Relaxed structures: ZnAlAsSe

Films of ZnAlAsSe with (11-20) faces were cut to different thicknesses. Each has the bulk's composition, and bare surfaces. Indices refer to the conventional cell of the ordered crystal (R3m). The in-plane lattice was held at the bulk's, and all atoms relaxed.

ZnAlAsSe (R3m), relaxed in HSE06 (VASP):
{"group": "R3m", "cell": {"a": 4.018, "c": 19.691}, "sites": [["Al", "3a", 0, 0, 0.5038], ["As", "3a", 0, 0, 0.8762], ["Se", "3a", 0, 0, 0.3799], ["Zn", "3a", 0, 0, 0.0001]]}

The (11-20) surface of ZnAlAsSe (R3m), 4.0 Å film, relaxed in HSE06 (VASP):
8
Lattice="6.9566 0.0012 0 -2.3246 6.564 0 0 0 14.9999" pbc="T T F"
As 0.982 4.217 6.236
Se 5.502 0.917 6.357
Zn -0.978 3.186 7.181
Al 1.25 6.385 7.242
Al 2.412 3.103 7.758
Zn -2.14 6.468 7.819
Se 4.34 4.199 8.643
As 2.144 0.935 8.763

The (11-20) surface of ZnAlAsSe (R3m), 4.0 Å film, relaxed in PBEsol (VASP):
8
Lattice="6.9223 -0.0009 0 -2.3151 6.5372 0 0 0 14.9999" pbc="T T F"
As 0.96 4.192 6.204
Se 5.484 0.926 6.363
Zn -0.968 3.178 7.194
Al 1.242 6.346 7.263
Al 2.4 3.077 7.737
Zn -2.126 6.446 7.806
Se 4.327 4.194 8.637
As 2.118 0.924 8.796

The (11-20) surface of ZnAlAsSe (R3m), 4.0 Å film, relaxed in r2SCAN (VASP):
8
Lattice="6.939 0.0035 0 -2.3166 6.5413 0 0 0 14.9999" pbc="T T F"
As 0.972 4.204 6.232
Se 5.499 0.914 6.367
Zn -0.971 3.175 7.171
Al 1.245 6.366 7.243
Al 2.403 3.095 7.757
Zn -2.129 6.445 7.829
Se 4.34 4.185 8.633
As 2.13 0.933 8.768

The (11-20) surface of ZnAlAsSe (R3m), 6.0 Å film, relaxed in HSE06 (VASP):
12
Lattice="6.9566 0.0012 0 -2.3246 6.564 0 0 0 16.9998" pbc="T T F"
As 1.21 4.064 6.264
Se 5.614 0.828 6.37
Zn -0.953 3.205 6.864
Al 1.226 6.36 6.91
Zn 6.749 0.087 8.5
As 2.106 0.943 8.5
Al 2.072 3.444 8.5
Se 4.427 4.163 8.5
Zn -0.953 3.205 10.136
Al 1.226 6.36 10.09
Se 5.614 0.828 10.63
As 1.21 4.064 10.736

The (11-20) surface of ZnAlAsSe (R3m), 6.0 Å film, relaxed in PBEsol (VASP):
12
Lattice="6.9223 -0.0009 0 -2.3151 6.5372 0 0 0 16.9998" pbc="T T F"
As 1.207 4.028 6.243
Se 5.602 0.832 6.38
Zn -0.927 3.186 6.916
Al 1.214 6.326 6.928
Zn 6.686 0.095 8.5
As 2.061 0.942 8.5
Al 2.045 3.443 8.5
Se 4.409 4.161 8.5
Zn -0.927 3.186 10.084
Al 1.214 6.326 10.071
Se 5.602 0.832 10.62
As 1.207 4.028 10.756

The (11-20) surface of ZnAlAsSe (R3m), 6.0 Å film, relaxed in r2SCAN (VASP):
12
Lattice="6.939 0.0035 0 -2.3166 6.5413 0 0 0 16.9998" pbc="T T F"
As 1.196 4.041 6.263
Se 5.609 0.835 6.379
Zn -0.947 3.196 6.893
Al 1.228 6.336 6.906
Zn 6.74 0.097 8.5
As 2.1 0.934 8.5
Al 2.062 3.429 8.5
Se 4.413 4.16 8.5
Zn -0.947 3.196 10.106
Al 1.228 6.336 10.094
Se 5.609 0.835 10.621
As 1.196 4.041 10.737

The (11-20) surface of ZnAlAsSe (R3m), 8.0 Å film, relaxed in HSE06 (VASP):
16
Lattice="6.9566 0.0012 0 -2.3246 6.564 0 0 0 18.9998" pbc="T T F"
As 1.187 4.072 6.223
Se 5.637 0.822 6.342
Zn -0.925 3.176 6.959
Al 1.301 6.323 7.019
Zn 6.844 0.06 8.362
Al 2.125 3.358 8.352
As 2.182 0.898 8.565
Se 4.443 4.138 8.552
Se 5.605 0.856 10.448
As 1.019 4.18 10.435
Al 3.287 0.076 10.648
Zn 5.682 3.342 10.638
Al 2.463 3.041 11.981
Zn -2.087 6.458 12.041
Se 4.475 4.104 12.658
As 2.349 0.79 12.777

The (11-20) surface of ZnAlAsSe (R3m), 8.0 Å film, relaxed in PBEsol (VASP):
16
Lattice="6.9223 -0.0009 0 -2.3151 6.5372 0 0 0 18.9998" pbc="T T F"
As 1.175 4.043 6.19
Se 5.631 0.824 6.371
Zn -0.898 3.159 7
Al 1.297 6.283 7.053
Al 2.103 3.349 8.337
Zn 6.793 0.064 8.39
Se 4.427 4.13 8.55
As 2.147 0.893 8.584
Se 5.585 0.862 10.45
As 0.99 4.162 10.415
Zn 5.635 3.333 10.61
Al 3.26 0.08 10.663
Al 2.454 3.014 11.947
Zn -2.056 6.427 12
Se 4.474 4.092 12.629
As 2.333 0.774 12.809

The (11-20) surface of ZnAlAsSe (R3m), 8.0 Å film, relaxed in r2SCAN (VASP):
16
Lattice="6.939 0.0035 0 -2.3166 6.5413 0 0 0 18.9998" pbc="T T F"
As 1.176 4.05 6.223
Se 5.634 0.824 6.359
Zn -0.914 3.162 6.975
Al 1.296 6.302 7.008
Zn 6.827 0.072 8.383
Al 2.118 3.346 8.353
Se 4.436 4.132 8.546
As 2.171 0.89 8.561
As 1.013 4.161 10.439
Se 5.595 0.861 10.453
Al 3.276 0.076 10.647
Zn 5.669 3.343 10.617
Al 2.454 3.032 11.992
Zn -2.073 6.432 12.025
Se 4.476 4.094 12.641
As 2.334 0.779 12.777
